Relaxed structures: P63/mmc MnBi(10-10) on P42/mnm RuO2(100)

1 cell of MnBi(10-10) on 2 of RuO2(100), with [1-210] along [010]; the film is strained by +4.4% and +3.7% in the plane and −4.5% along its normal. The learned potential PET-MAD placed the film on the substrate, for up to three pairs of terminations. DFT then relaxed up to 6 Å on each side of the interface, with the rest of the substrate held and the rest of the film rigid, and the same atoms of each slab alone.

The interface (8 Bi, 8 Mn, 24 O and 12 Ru atoms), relaxed in r2SCAN+rVV10:
52
Lattice="0 4.4686 0 -6.2205 0 0 0 0 40.32" pbc="T T F"
O -3.111 1.589 6.666
O -0.001 1.589 6.666
Ru -4.666 2.157 7.594
Ru -1.556 2.157 7.594
O -6.219 3.132 8.439
O -3.109 3.132 8.439
O -4.665 0.871 8.966
O -1.555 0.871 8.966
Ru -3.11 0.006 9.835
Ru 0 0.006 9.835
O -4.665 3.604 10.704
O -1.554 3.604 10.704
O -6.22 1.369 11.214
O -3.11 1.369 11.214
Ru -4.665 2.234 12.078
Ru -1.555 2.234 12.078
O -3.11 3.104 12.948
O 0 3.104 12.948
O -4.665 0.869 13.443
O -1.555 0.869 13.443
Ru -3.11 4.462 14.313
Ru 0 4.466 14.321
O -4.661 3.597 15.196
O -1.559 3.597 15.196
O -3.11 1.365 15.685
O 0 1.365 15.691
Ru -4.651 2.257 16.563
Ru -1.568 2.256 16.563
O 0 3.099 17.431
O -3.11 3.092 17.494
O -4.663 0.907 17.961
O -1.555 0.907 17.96
Ru -6.219 4.431 18.73
Ru -3.109 0.051 18.827
O -4.758 3.839 19.893
O -1.46 3.837 19.892
Bi -3.105 1.704 21.09
Mn -4.667 3.935 21.808
Mn -1.542 3.936 21.808
Bi -6.215 1.712 22.925
Bi -3.104 4.053 24.278
Mn -4.671 1.829 25.399
Mn -1.536 1.829 25.399
Bi -6.214 4.049 26.61
Bi -3.103 1.815 27.79
Mn -4.659 4.049 28.971
Mn -1.548 4.049 28.971
Bi -6.214 1.815 30.151
Bi -3.103 4.049 31.331
Mn -4.659 1.815 32.512
Mn -1.548 1.815 32.512
Bi -6.214 4.049 33.692

The strained slab of P63/mmc MnBi(10-10) alone (8 Bi and 8 Mn atoms), relaxed in r2SCAN+rVV10:
16
Lattice="0 4.4686 0 -6.2205 0 0 0 0 26.88" pbc="T T F"
Bi -3.101 1.855 6.965
Mn -4.56 4.089 8.152
Mn -1.642 4.089 8.152
Bi -6.211 1.855 9.091
Bi -3.102 4.089 10.61
Mn -4.689 1.855 11.629
Mn -1.516 1.855 11.629
Bi -6.213 4.089 12.85
Bi -3.103 1.855 14.03
Mn -4.658 4.089 15.21
Mn -1.548 4.089 15.21
Bi -6.213 1.855 16.391
Bi -3.103 4.089 17.571
Mn -4.658 1.855 18.752
Mn -1.548 1.855 18.752
Bi -6.213 4.089 19.932
